Relaxed structures: Fm-3m Cs2TeCl6(100) on Fm-3m LiCl(100)

1 cell of Cs2TeCl6(100) on 4 of LiCl(100), with [01-1] along [011]; the film is strained by −2.1% and −2.1% in the plane and +2.0% along its normal. The learned potential PET-MAD placed the film on the substrate, for up to three pairs of terminations. DFT then relaxed up to 6 Å on each side of the interface, with the rest of the substrate held and the rest of the film rigid, and the same atoms of each slab alone.

The interface (56 Cl, 8 Cs, 32 Li and 4 Te atoms), relaxed in r2SCAN+rVV10:
100
Lattice="7.1879 0 0 0 7.1879 0 0 0 56" pbc="T T F"
Cl 0.003 3.591 7.125
Cl 3.597 3.591 7.125
Cl 0.003 7.185 7.125
Cl 3.597 7.185 7.125
Li 1.8 1.8 7.301
Li 5.394 1.8 7.301
Li 1.8 5.394 7.301
Li 5.394 5.394 7.301
Li 0.009 0.006 9.666
Li 3.603 0.006 9.666
Cl 1.797 1.794 9.732
Cl 5.391 1.794 9.732
Li 0.009 3.6 9.666
Li 3.603 3.6 9.666
Cl 1.797 5.388 9.732
Cl 5.391 5.388 9.732
Cl 0 0 12.251
Cl 3.594 0 12.251
Li 1.797 1.797 12.251
Li 5.391 1.797 12.251
Cl 0 3.594 12.251
Cl 3.594 3.594 12.251
Li 1.797 5.391 12.251
Li 5.391 5.391 12.251
Li 0 0 14.792
Li 3.594 0 14.792
Cl 1.797 1.797 14.792
Cl 5.391 1.797 14.792
Li 0 3.594 14.792
Li 3.594 3.594 14.792
Cl 1.797 5.391 14.792
Cl 5.391 5.391 14.792
Cl 0 0 17.333
Cl 3.594 0 17.333
Li 1.797 1.797 17.333
Li 5.391 1.797 17.333
Cl 0 3.594 17.333
Cl 3.594 3.594 17.333
Li 1.797 5.391 17.333
Li 5.391 5.391 17.333
Li 0 0 19.875
Li 3.594 0 19.875
Cl 1.797 1.797 19.875
Cl 5.391 1.797 19.875
Li 0 3.594 19.875
Li 3.594 3.594 19.875
Cl 1.797 5.391 19.875
Cl 5.391 5.391 19.875
Cl 3.594 -0.001 22.34
Cl 0 3.592 22.439
Cl 3.595 3.591 22.393
Li 1.772 1.793 22.455
Li 5.417 1.793 22.455
Li 1.773 5.393 22.454
Li 5.416 5.393 22.454
Cl 0 7.187 22.456
Li 3.594 0.004 24.634
Li 3.595 3.59 24.802
Li 0.001 3.593 24.9
Cl 1.841 1.794 25.021
Cl 5.348 1.793 25.022
Cl 1.843 5.388 25.015
Cl 5.346 5.388 25.016
Li 0.001 7.185 25.145
Cl 0.006 7.145 27.687
Cs 3.601 7.136 27.983
Te 0.007 7.129 30.317
Cl 1.813 1.732 30.387
Cl 5.391 1.733 30.386
Cl 1.81 5.336 30.375
Cl 5.389 5.337 30.376
Cl 0.007 7.124 32.832
Cs 0.006 3.532 32.94
Cs 3.6 7.124 32.984
Cl 3.6 3.53 33.067
Cl 5.368 1.696 35.614
Cl 1.761 1.768 35.618
Te 3.601 3.53 35.615
Cl 5.433 5.295 35.615
Cl 1.839 5.365 35.614
Cl 3.601 3.53 38.173
Cs 0.007 3.532 38.263
Cs 3.6 7.124 38.262
Cl 0.006 7.124 38.352
Cl 1.839 1.701 40.909
Cl 5.433 1.771 40.908
Cl 1.774 5.29 40.908
Cl 5.355 5.362 40.913
Te 0.007 7.123 40.909
Cs 0.011 3.528 43.532
Cl 0.006 7.122 43.472
Cs 3.604 7.124 43.59
Cl 3.603 3.53 43.719
Cl 1.784 1.744 46.198
Cl 5.405 1.727 46.199
Cl 1.803 5.327 46.206
Cl 5.422 5.311 46.195
Te 3.602 3.529 46.27
Cs 0.01 3.524 48.553
Cl 3.605 3.532 48.869

The strained slab of Fm-3m Cs2TeCl6(100) alone (24 Cl, 8 Cs and 4 Te atoms), relaxed in r2SCAN+rVV10:
36
Lattice="7.1879 0 0 0 7.1879 0 0 0 34.56" pbc="T T F"
Cl 0.003 7.122 6.679
Cs 3.596 7.117 7.018
Cl 5.384 1.726 9.348
Cl 1.809 5.322 9.35
Te 0.003 7.119 9.285
Cl 1.814 1.721 9.351
Cl 5.379 5.326 9.35
Cl 0.003 7.118 11.826
Cs 0.002 3.525 11.951
Cs 3.597 7.119 12.005
Cl 3.594 3.525 12.076
Cl 5.362 1.692 14.633
Cl 1.755 1.764 14.637
Te 3.594 3.526 14.634
Cl 5.426 5.292 14.633
Cl 1.833 5.361 14.632
Cl 3.595 3.526 17.192
Cs 0 3.529 17.281
Cs 3.594 7.121 17.28
Cl -0.001 7.12 17.37
Cl 1.833 1.698 19.927
Cl 5.427 1.767 19.926
Cl 1.768 5.287 19.927
Cl 5.349 5.358 19.931
Te 0 7.12 19.928
Cl 0 7.119 22.49
Cs 0.004 3.525 22.55
Cs 3.598 7.12 22.609
Cl 3.597 3.526 22.738
Cl 1.778 1.74 25.216
Cl 5.399 1.723 25.217
Cl 1.797 5.323 25.224
Cl 5.416 5.307 25.214
Te 3.596 3.525 25.288
Cs 0.004 3.521 27.571
Cl 3.599 3.529 27.887
